Relaxed point defects in CdZn2Sn3N6 (C2)

Each is one defect in a periodic cell, named by the atoms that it adds and removes. Nearby atoms may have rearranged, and its site needn't be the most stable one. Unless it was free, the lattice is the bulk crystal's, which may come from another functional.

Sn in place of one N atom (Cd8N47Sn25Zn16, charge -1), loosely relaxed in r2SCAN+rVV10:
96
Lattice="0 -9.6645 0 10.7693 0 0.0374 4.2505 0 12.9524" pbc="T T T"
N 10.755 -1.153 0.046
Sn 3.722 -4.695 0.48
Sn 9.223 -2.476 0.518
Sn 9.145 -7.225 0.57
Sn 3.8 -0.019 0.561
N 7.496 -6.012 0.875
N 1.995 -3.705 0.939
N 7.512 -1.434 0.94
N 2.138 -8.56 0.99
Zn 5.683 -6.905 1.157
Zn 0.571 -9.661 1.617
Zn 11.255 -4.875 1.659
Zn 5.874 -2.409 1.651
N 4.281 -5.805 2.096
N 9.929 -8.296 2.151
N 9.768 -3.578 2.179
N 4.283 -1.236 2.154
Cd 2.694 -7.268 2.745
Cd 7.987 -4.865 2.737
Cd 2.55 -2.483 2.727
Cd 8.48 -0.302 2.681
Sn 6.495 -8.349 2.894
N 11.714 -5.938 3.344
N 6.298 -3.51 3.321
N 11.627 -1.117 3.354
Sn 4.802 -4.831 3.844
Sn 10.165 -7.205 3.884
Sn 10.213 -2.53 3.901
Sn 4.652 -0.165 3.945
N 3.094 -8.576 4.527
N 3.184 -3.712 4.485
N 8.64 -5.993 4.565
N 8.645 -1.401 4.595
Sn 12.332 -4.883 4.995
Sn 6.899 -2.428 4.967
Sn 12.201 -0.015 5.004
Sn 6.96 -7.123 5.116
N 10.637 -8.428 5.492
N 5.275 -5.951 5.532
N 10.775 -3.642 5.53
N 5.261 -1.311 5.567
Zn 9.075 -9.649 6.003
Zn 3.735 -7.262 5.964
Zn 9.15 -4.771 6.049
Zn 3.667 -2.471 6.016
N 7.49 -3.666 6.538
N 12.853 -1.253 6.544
N 7.504 -8.483 6.6
N 12.883 -6.12 6.558
Zn 5.878 -9.653 7.019
Zn 11.244 -7.239 7.05
Zn 5.856 -4.777 7.071
Zn 11.261 -2.401 7.068
N 4.3 -8.439 7.537
N 9.674 -6.018 7.579
N 4.251 -3.62 7.591
N 9.677 -1.187 7.573
Sn 2.691 -9.637 8.023
Sn 8.088 -7.229 8.116
Sn 2.681 -4.861 8.071
Sn 8.067 -2.388 8.063
N 11.802 -8.512 8.538
N 6.417 -6.096 8.533
N 11.813 -3.692 8.542
N 6.417 -1.257 8.528
Sn 4.822 -7.247 9.144
Sn 10.189 -4.79 9.148
Sn 4.8 -2.375 9.136
Sn 10.202 -9.645 9.17
N 8.702 -8.344 9.707
N 3.307 -5.961 9.688
N 8.69 -3.485 9.688
N 3.324 -1.036 9.668
Cd 12.369 -2.349 10.24
Cd 6.972 -9.638 10.273
Cd 12.328 -7.243 10.31
Cd 6.958 -4.79 10.257
N 5.229 -8.348 10.836
N 10.595 -5.909 10.817
N 5.214 -3.502 10.803
N 10.626 -1.098 10.841
Zn 9.089 -7.201 11.302
Zn 3.777 -4.857 11.328
Zn 9.119 -2.368 11.336
Zn 3.726 -9.628 11.358
N 12.98 -3.707 11.902
N 12.897 -8.558 12.031
N 7.514 -6.111 11.987
N 7.522 -1.305 11.979
Sn 11.241 -4.7 12.353
Sn 5.816 -2.363 12.404
Sn 5.845 -7.234 12.459
Sn 11.229 -0.005 12.493
N 9.57 -8.455 12.81
N 9.623 -3.541 12.937
N 15.007 -6.02 12.984

Sn in place of one N atom (Cd8N47Sn25Zn16, charge +2, atomic moments summing to 0.7 μB), loosely relaxed in r2SCAN+rVV10:
96
Lattice="0 -9.6645 0 10.7693 0 0.0374 4.2505 0 12.9524" pbc="T T T"
N 5.403 -3.677 0.054
Sn 9.182 -7.337 0.524
Sn 3.794 -4.891 0.548
Sn 9.159 -2.484 0.479
Sn 3.808 -0.071 0.536
N 2.128 -8.635 0.963
N 7.487 -6.252 1.003
N 2.094 -3.803 0.975
N 7.503 -1.39 1.022
Zn 0.541 -0.056 1.528
Zn 5.876 -7.337 1.623
Zn 0.527 -4.933 1.558
Zn 5.914 -2.486 1.635
N 9.825 -8.493 2.103
N 9.754 -3.667 2.083
N 4.432 -1.195 2.149
N 4.415 -6.01 2.16
Cd 2.662 -7.315 2.678
Cd 8.025 -4.944 2.694
Cd 2.714 -2.491 2.677
Cd 8.054 -0.038 2.728
N 6.294 -8.45 3.281
N 11.703 -5.997 3.284
N 6.363 -3.609 3.329
N 11.774 -1.123 3.25
Sn 10.294 -2.457 3.601
Sn 10.075 -7.256 3.757
Sn 4.812 -4.897 3.837
Sn 4.777 -0.044 3.821
N 3.192 -8.563 4.458
N 3.217 -3.74 4.462
N 8.691 -1.411 4.529
Sn 6.985 -7.233 4.813
Sn 1.606 -4.945 4.863
Sn 6.891 -2.43 4.914
Sn 12.294 -0.013 4.908
N 10.702 -8.45 5.401
N 5.326 -6.076 5.45
N 10.796 -3.588 5.385
N 5.325 -1.232 5.439
Sn 9.023 -5.051 5.805
Zn 3.759 -7.302 5.946
Zn 3.775 -2.463 5.942
Zn 9.076 -9.454 5.969
Zn 9.527 -2.284 6.184
N 2.192 -1.224 6.437
N 7.432 -8.485 6.459
N 12.883 -6.151 6.5
N 7.597 -3.532 6.586
Zn 11.283 -7.31 6.996
Zn 5.85 -4.888 7.022
Zn 5.848 -0.014 6.996
Zn 11.77 -2.582 7.095
N 4.293 -8.466 7.528
N 4.283 -3.662 7.525
N 9.652 -6.091 7.565
N 9.436 -1.102 7.664
Sn 2.698 -9.658 8.043
Sn 2.734 -4.956 8.036
Sn 8.017 -7.332 8.085
Sn 7.904 -2.378 8.344
N 11.784 -8.553 8.498
N 6.415 -6.131 8.516
N 11.837 -3.816 8.554
N 6.26 -1.24 8.576
Sn 4.825 -7.298 9.149
Sn 10.212 -9.659 9.216
Sn 10.179 -4.867 9.182
Sn 4.707 -2.458 9.169
N 8.68 -8.376 9.712
N 3.317 -6.006 9.679
N 3.224 -1.133 9.668
N 8.689 -3.578 9.776
Cd 12.348 -7.297 10.281
Cd 6.935 -4.906 10.306
Cd 12.306 -2.467 10.299
Cd 6.953 -0.009 10.337
N 5.203 -8.41 10.828
N 10.599 -6.007 10.827
N 5.201 -3.589 10.808
N 10.588 -1.165 10.856
Zn 3.736 -4.908 11.344
Zn 3.724 -0.053 11.333
Zn 9.118 -7.295 11.385
Zn 9.144 -2.479 11.439
N 12.898 -8.637 11.975
N 7.533 -6.209 12.002
N 12.896 -3.823 11.965
N 7.535 -1.391 11.987
Sn 5.846 -7.303 12.439
Sn 5.845 -2.483 12.423
Sn 11.223 -4.915 12.458
Sn 11.227 -0.057 12.477
N 4.245 -1.266 12.922
N 9.634 -8.497 12.964
N 15.01 -6.094 12.971

Sn in place of one N atom (Cd8N47Sn25Zn16, charge +4, atomic moments summing to 0.7 μB), loosely relaxed in r2SCAN+rVV10:
96
Lattice="0 -9.6645 0 10.7693 0 0.0374 4.2505 0 12.9524" pbc="T T T"
N 5.382 -3.673 0.04
Sn 9.156 -7.325 0.507
Sn 3.774 -4.886 0.537
Sn 9.138 -2.484 0.453
Sn 3.776 -0.066 0.535
N 2.097 -8.626 0.995
N 7.463 -6.25 1.003
N 2.074 -3.805 0.981
N 7.487 -1.393 1.013
Zn 0.51 -4.935 1.542
Zn 0.519 -0.059 1.539
Zn 5.847 -7.33 1.604
Zn 5.897 -2.484 1.617
N 9.73 -3.681 2.049
N 9.765 -8.47 2.124
N 4.419 -1.193 2.144
N 4.394 -5.996 2.164
Cd 7.983 -4.906 2.65
Cd 2.658 -7.296 2.686
Cd 2.693 -2.485 2.664
Cd 8.036 -0.085 2.73
N 6.295 -8.453 3.258
N 11.642 -5.977 3.319
N 6.363 -3.578 3.331
N 11.742 -1.132 3.267
Sn 10.246 -2.466 3.557
Sn 10.153 -7.328 3.76
Sn 4.807 -4.86 3.818
Sn 4.77 -0.062 3.815
N 3.195 -8.561 4.456
N 3.209 -3.718 4.465
N 8.734 -1.415 4.584
Sn 6.913 -7.3 4.83
Sn 1.612 -4.918 4.887
Sn 6.94 -2.431 4.929
Sn 12.304 -0.018 4.904
N 10.693 -3.675 5.307
N 10.694 -8.453 5.421
N 5.365 -6.052 5.422
N 5.361 -1.23 5.431
Sn 9.016 -4.987 5.815
Zn 9.041 -9.475 5.943
Zn 3.771 -7.296 5.935
Zn 3.828 -2.461 5.938
Zn 9.923 -2.178 6.236
N 2.23 -1.194 6.439
N 7.441 -8.462 6.46
N 2.126 -6.158 6.454
N 7.531 -3.642 6.555
Zn 11.285 -7.296 7.006
Zn 5.827 -4.889 7.034
Zn 5.852 -0.022 6.998
Zn 12.034 -2.517 7.357
N 4.325 -8.44 7.521
N 9.649 -6.063 7.526
N 4.258 -3.667 7.528
N 9.405 -1.07 7.636
Sn 2.728 -9.603 8.06
Sn 8.022 -7.31 8.092
Sn 2.761 -5.009 8.059
Sn 7.917 -2.42 8.249
N 11.78 -8.548 8.49
N 6.419 -6.119 8.518
N 6.284 -1.278 8.535
N 11.861 -3.874 8.6
Sn 10.208 -9.653 9.214
Sn 4.858 -7.306 9.173
Sn 10.163 -4.872 9.192
Sn 4.719 -2.461 9.167
N 8.677 -8.373 9.697
N 3.33 -6.043 9.703
N 8.686 -3.561 9.74
N 3.23 -1.13 9.654
Cd 12.336 -7.305 10.292
Cd 6.932 -4.884 10.312
Cd 12.317 -2.456 10.338
Cd 6.964 -0.046 10.305
N 5.223 -8.441 10.832
N 10.584 -6.021 10.821
N 5.185 -3.586 10.816
N 10.582 -1.164 10.846
Zn 3.723 -0.054 11.335
Zn 9.098 -7.3 11.381
Zn 3.735 -4.916 11.35
Zn 9.125 -2.468 11.421
N 12.89 -8.648 11.981
N 7.519 -6.21 11.996
N 12.885 -3.843 11.96
N 7.519 -1.392 11.992
Sn 5.842 -7.315 12.439
Sn 11.197 -4.912 12.446
Sn 5.827 -2.478 12.429
Sn 11.205 -0.052 12.475
N 9.607 -8.497 12.963
N 15.003 -6.11 12.977
N 14.996 -1.257 12.976

Sn in place of one Cd atom (Cd7N48Sn25Zn16, charge +2), loosely relaxed in r2SCAN+rVV10:
96
Lattice="0 -9.6645 0 10.7693 0 0.0374 4.2505 0 12.9524" pbc="T T T"
N 5.369 -8.435 0.023
N 5.393 -3.587 0.033
N 10.756 -6.036 0.06
Sn 3.763 -9.657 0.53
Sn 9.157 -7.247 0.522
Sn 3.793 -4.83 0.538
Sn 9.2 -2.417 0.554
N 2.071 -8.56 0.988
N 7.484 -6.16 1.004
N 2.097 -3.744 0.986
N 7.526 -1.215 1.117
Zn 5.883 -7.241 1.599
Zn 11.274 -4.837 1.646
Zn 5.856 -2.426 1.639
Zn 0.526 -0.028 1.597
N 4.403 -1.104 2.148
N 9.648 -8.444 2.218
N 4.421 -5.964 2.155
N 9.781 -3.528 2.177
Cd 2.658 -7.239 2.701
Cd 8.039 -4.831 2.725
Cd 2.66 -2.421 2.703
Sn 8.041 -0.002 2.731
N 6.438 -8.453 3.28
N 11.681 -5.946 3.313
N 6.315 -3.508 3.298
N 11.704 -1.08 3.32
Sn 4.808 -4.828 3.83
Sn 10.232 -2.417 3.841
Sn 4.788 -0.023 3.847
Sn 10.199 -7.239 3.889
N 8.555 -1.207 4.35
N 3.228 -8.512 4.454
N 8.589 -6.113 4.476
N 3.2 -3.704 4.456
Sn 6.906 -2.428 4.941
Sn 12.339 -9.663 4.961
Sn 6.952 -7.25 4.965
Sn 12.313 -4.842 4.955
N 5.343 -6.056 5.411
N 5.334 -1.197 5.45
N 10.73 -8.458 5.461
N 10.709 -3.604 5.451
Zn 9.143 -9.641 5.997
Zn 3.744 -7.242 5.97
Zn 9.137 -4.831 5.981
Zn 3.737 -2.431 5.967
N 7.516 -8.518 6.494
N 2.123 -6.092 6.469
N 7.532 -3.656 6.469
N 2.136 -1.258 6.468
Zn 5.885 -9.657 7.03
Zn 11.282 -7.246 7.044
Zn 5.902 -4.836 6.998
Zn 11.287 -2.409 7.028
N 4.303 -8.442 7.524
N 9.689 -6.035 7.538
N 4.315 -3.633 7.514
N 9.684 -1.204 7.52
Sn 2.707 -4.838 8.029
Sn 2.714 -0.007 8.032
Sn 8.096 -7.255 8.06
Sn 8.088 -2.419 8.055
N 11.818 -8.543 8.519
N 6.437 -6.113 8.487
N 11.818 -3.697 8.509
N 6.43 -1.289 8.499
Sn 4.824 -7.235 9.128
Sn 10.214 -4.827 9.144
Sn 4.828 -2.427 9.125
Sn 10.211 -0.006 9.143
N 8.712 -8.358 9.686
N 3.318 -5.926 9.672
N 8.709 -3.516 9.681
N 3.33 -1.109 9.658
Cd 6.975 -4.832 10.249
Cd 6.971 0 10.249
Cd 12.36 -7.246 10.259
Cd 12.371 -2.418 10.257
N 5.23 -8.359 10.807
N 10.615 -5.948 10.832
N 5.22 -3.544 10.817
N 10.617 -1.132 10.842
Zn 9.12 -7.243 11.348
Zn 3.731 -4.829 11.343
Zn 3.76 -0.01 11.318
Zn 9.116 -2.424 11.357
N 12.921 -8.589 11.996
N 7.536 -6.148 11.986
N 12.898 -3.713 12.022
N 7.53 -1.32 11.983
Sn 11.207 -9.636 12.421
Sn 5.844 -7.241 12.419
Sn 11.218 -4.831 12.449
Sn 5.849 -2.423 12.423
N 4.252 -1.184 12.948

Sn in place of one Zn atom (Cd8N48Sn25Zn15, charge +2), loosely relaxed in r2SCAN+rVV10:
96
Lattice="0 -9.6645 0 10.7693 0 0.0374 4.2505 0 12.9524" pbc="T T T"
N 5.376 -8.426 0.019
Sn 3.782 -9.659 0.549
Sn 9.172 -7.197 0.607
Sn 3.806 -4.829 0.551
Sn 9.132 -2.462 0.584
N 2.081 -8.575 0.978
N 7.464 -6.154 0.997
N 2.101 -3.749 0.995
N 7.484 -1.315 1.009
Zn 5.877 -7.256 1.648
Zn 5.874 -2.419 1.644
Zn 11.278 -9.643 1.704
Zn 11.281 -4.838 1.67
N 9.779 -8.363 2.177
N 4.4 -5.953 2.162
N 9.795 -3.541 2.179
N 4.398 -1.113 2.157
Cd 8.036 -9.662 2.749
Cd 2.662 -7.251 2.729
Cd 8.03 -4.836 2.747
Cd 2.665 -2.419 2.726
N 6.309 -8.35 3.306
N 11.697 -5.942 3.322
N 6.309 -3.516 3.302
N 11.693 -1.111 3.315
Sn 4.811 -4.832 3.846
Sn 4.811 0 3.844
Sn 10.194 -7.245 3.874
Sn 10.19 -2.418 3.869
N 3.202 -8.54 4.471
N 8.585 -6.118 4.486
N 3.203 -3.706 4.468
N 8.588 -1.286 4.486
Sn 6.929 -7.258 4.939
Sn 6.931 -2.424 4.936
Sn 12.311 -0.012 4.947
Sn 12.314 -4.843 4.953
N 5.334 -6.038 5.448
N 5.334 -1.208 5.444
N 10.719 -8.459 5.465
N 10.718 -3.625 5.462
Zn 3.747 -7.243 5.94
Zn 3.75 -2.418 5.94
Zn 9.127 -4.831 5.972
Zn 9.128 -0.001 5.973
N 7.511 -8.513 6.492
N 2.128 -6.101 6.47
N 7.51 -3.676 6.492
N 2.125 -1.274 6.468
Zn 11.275 -7.245 7.019
Zn 5.903 -4.833 6.996
Zn 11.27 -2.422 7.02
Zn 5.906 -0.009 6.996
N 4.313 -8.463 7.521
N 9.692 -6.036 7.535
N 4.296 -3.624 7.515
N 9.693 -1.201 7.539
Sn 2.691 -9.651 7.972
Sn 8.1 -7.257 8.033
Sn 2.696 -4.841 8.015
Sn 8.098 -2.421 8.035
N 11.826 -8.528 8.529
N 6.447 -6.111 8.507
N 11.813 -3.705 8.512
N 6.434 -1.278 8.507
Sn 10.214 -9.66 9.136
Sn 4.826 -7.212 9.078
Sn 10.196 -4.827 9.135
Sn 4.866 -2.455 9.101
N 3.319 -1.112 9.646
N 8.719 -8.338 9.677
N 3.326 -5.933 9.661
N 8.707 -3.504 9.68
Cd 12.329 -7.197 10.239
Cd 7.043 -0.012 10.236
Cd 6.995 -4.827 10.252
Cd 12.313 -2.461 10.265
N 5.246 -8.344 10.817
N 10.604 -5.939 10.829
N 5.221 -3.532 10.814
N 10.625 -1.11 10.825
Zn 3.739 -4.835 11.331
Sn 3.748 -0.002 11.335
Zn 9.131 -7.249 11.352
Zn 9.133 -2.42 11.352
N 12.907 -8.553 12.011
N 7.545 -6.142 11.981
N 12.917 -3.742 11.996
N 7.535 -1.31 11.983
Sn 11.214 -4.827 12.448
Sn 5.895 -2.46 12.43
Sn 5.871 -7.198 12.478
Sn 11.18 -0.018 12.468
N 4.247 -6.009 12.945
N 4.25 -1.211 12.95
N 9.634 -3.59 12.97

Zn in place of one Sn atom (Cd16N96Sn47Zn33, charge -2), relaxed in r2SCAN+rVV10:
192
Lattice="-6.5188 0 12.915 -10.7693 -9.6645 -0.0374 10.7693 -9.6645 0.0374" pbc="T T T"
N 0 -15.686 0.001
N -5.388 -13.266 -0.008
N -0.001 -10.85 0.003
N -0.003 -6.023 0.001
N -0.006 -1.191 0.004
Sn -1.595 -16.911 0.522
Sn 3.797 -14.494 0.548
Sn -1.599 -12.068 0.532
Sn -6.971 -9.663 0.519
Sn 3.788 -9.661 0.533
Sn -1.597 -7.25 0.54
Sn 3.786 -4.83 0.547
Sn -1.6 -2.425 0.528
N -8.673 -8.574 0.949
N -3.289 -15.822 0.969
N 2.097 -13.402 0.975
N -3.285 -10.979 0.985
N 7.478 -10.99 1
N 2.096 -8.575 0.982
N -3.29 -6.157 0.96
N 2.091 -3.741 0.994
Zn 0.502 -14.497 1.615
Zn -4.89 -12.068 1.609
Zn 5.884 -12.095 1.64
Zn -10.27 -9.669 1.581
Zn 0.49 -9.66 1.623
Zn -4.872 -7.27 1.639
Zn 5.878 -7.251 1.632
Zn 0.488 -4.841 1.626
N -0.987 -18.029 2.143
N -0.981 -13.197 2.141
N -6.372 -10.773 2.142
N -6.369 -5.942 2.118
N -1.003 -3.545 2.143
N 4.401 -10.778 2.152
N -0.975 -8.362 2.153
N 4.397 -5.952 2.164
Cd -2.732 -14.491 2.697
Cd -8.11 -12.068 2.686
Cd 2.665 -12.095 2.718
Cd 8.036 -9.672 2.732
Cd -2.771 -9.6 2.744
Cd -8.098 -7.249 2.684
Cd 2.633 -7.25 2.717
Cd -2.75 -4.895 2.755
N 0.925 -15.598 3.288
N -4.462 -13.183 3.276
N -9.857 -10.767 3.257
N 0.932 -10.77 3.285
N 6.307 -8.351 3.308
N -4.454 -8.299 3.279
N 0.917 -5.944 3.292
N -4.473 -3.523 3.265
Sn -0.572 -16.912 3.828
Sn -5.968 -14.491 3.807
Sn -0.576 -12.074 3.826
Sn 4.804 -9.669 3.842
Sn -5.909 -9.599 3.81
Sn -5.928 -4.892 3.849
Sn -0.586 -2.429 3.824
Sn -0.643 -7.22 3.856
N -2.185 -15.784 4.448
N -7.576 -13.368 4.436
N -2.182 -10.956 4.442
N -7.573 -8.535 4.435
N -2.191 -1.291 4.449
N 3.212 -13.378 4.455
N 3.2 -8.538 4.466
N -2.217 -6.124 4.485
Sn -3.843 -16.921 4.905
Sn 1.559 -14.507 4.923
Sn -3.847 -12.07 4.905
Sn -9.217 -9.672 4.886
Sn 1.535 -9.67 4.921
Zn -3.845 -7.257 4.907
Sn 1.53 -4.844 4.918
Sn -3.846 -2.445 4.899
N -5.44 -15.701 5.408
N -0.049 -13.291 5.422
N -5.45 -10.866 5.402
N 5.332 -10.874 5.443
N -10.827 -8.46 5.39
N -0.052 -8.456 5.424
N -5.424 -6.069 5.419
N -0.052 -3.613 5.434
Zn -1.642 -14.491 5.937
Zn -7.026 -12.067 5.914
Zn 3.743 -12.102 5.949
Zn -12.414 -9.675 5.901
Zn -1.683 -9.636 5.935
Zn -6.97 -7.236 5.905
Zn -1.663 -4.867 5.913
Zn 3.735 -7.251 5.955
N -8.651 -10.925 6.447
N -3.263 -8.523 6.417
N -8.651 -6.103 6.441
N -3.264 -18.176 6.458
N -3.263 -13.338 6.455
N 2.129 -10.93 6.471
N 2.122 -6.093 6.476
N -3.259 -3.674 6.462
Zn -4.84 -9.619 6.935
Zn -4.868 -4.887 6.926
Zn -4.88 -14.491 6.976
Zn -10.266 -12.084 6.961
Zn 0.51 -12.087 6.993
Zn 5.888 -9.675 7.013
Zn -10.26 -7.253 6.958
Zn 0.492 -7.252 6.988
N -1.086 -15.701 7.506
N -6.472 -13.283 7.489
N -11.855 -10.868 7.478
N -1.071 -10.877 7.504
N -6.469 -8.455 7.496
N 4.301 -8.454 7.526
N -1.082 -6.039 7.509
N -6.46 -3.625 7.489
Sn -2.703 -7.28 7.92
Sn -2.682 -16.92 8.011
Sn -8.07 -14.502 7.99
Sn -2.681 -12.075 8.005
Sn -8.059 -9.666 7.991
Sn 2.703 -9.677 8.026
Sn -8.053 -4.848 7.984
Sn -2.683 -2.431 8.012
N -4.339 -15.781 8.468
N -9.727 -13.369 8.457
N 1.057 -13.371 8.485
N -4.339 -10.945 8.462
N -9.722 -8.534 8.455
N 1.051 -8.535 8.486
N -4.324 -6.113 8.475
N -4.336 -1.284 8.474
Sn -5.947 -16.911 9.092
Sn -0.556 -14.493 9.108
Sn -5.942 -12.07 9.086
Sn -11.329 -9.662 9.08
Sn -0.576 -9.649 9.098
Sn -5.93 -7.243 9.081
Sn -0.573 -4.84 9.104
Sn -5.943 -2.423 9.089
N -7.447 -15.594 9.628
N -2.06 -13.179 9.639
N -7.45 -10.765 9.629
N -12.833 -8.346 9.609
N -2.062 -8.32 9.624
N -7.44 -5.934 9.627
N 3.329 -10.763 9.665
N -2.058 -3.51 9.654
Cd -3.789 -14.491 10.223
Cd -9.177 -12.082 10.208
Cd 1.592 -12.077 10.236
Cd -14.558 -9.667 10.193
Cd -3.777 -9.646 10.2
Cd -9.166 -7.247 10.21
Cd 1.588 -7.247 10.238
Cd -3.786 -4.839 10.216
N -5.537 -18.025 10.779
N -5.541 -13.192 10.773
N -10.92 -10.776 10.767
N -0.154 -10.772 10.785
N -5.537 -8.362 10.774
N -10.92 -5.945 10.755
N -0.152 -5.941 10.8
N -5.534 -3.532 10.779
Zn -7.02 -14.495 11.305
Zn -12.404 -12.08 11.292
Zn -1.633 -12.08 11.315
Zn -7.018 -9.663 11.303
Zn 3.751 -9.669 11.342
Zn -1.643 -7.251 11.303
Zn -12.401 -7.249 11.288
Zn -7.018 -4.838 11.303
N -8.617 -13.402 11.942
N -14.004 -10.986 11.923
N -3.234 -10.983 11.941
N -8.615 -8.572 11.939
N -8.619 -3.738 11.927
N -3.232 -15.815 11.95
N 2.151 -8.572 11.97
N -3.233 -6.155 11.958
Sn -4.92 -16.91 12.401
Sn -10.313 -14.49 12.384
Sn -4.926 -12.072 12.393
Sn -10.309 -9.659 12.396
Sn 0.456 -9.664 12.411
Sn -4.928 -7.247 12.396
Sn -10.309 -4.833 12.384
Sn -4.927 -2.417 12.403
N -1.134 -13.264 12.926
N -11.908 -8.434 12.889
N -1.136 -8.433 12.929
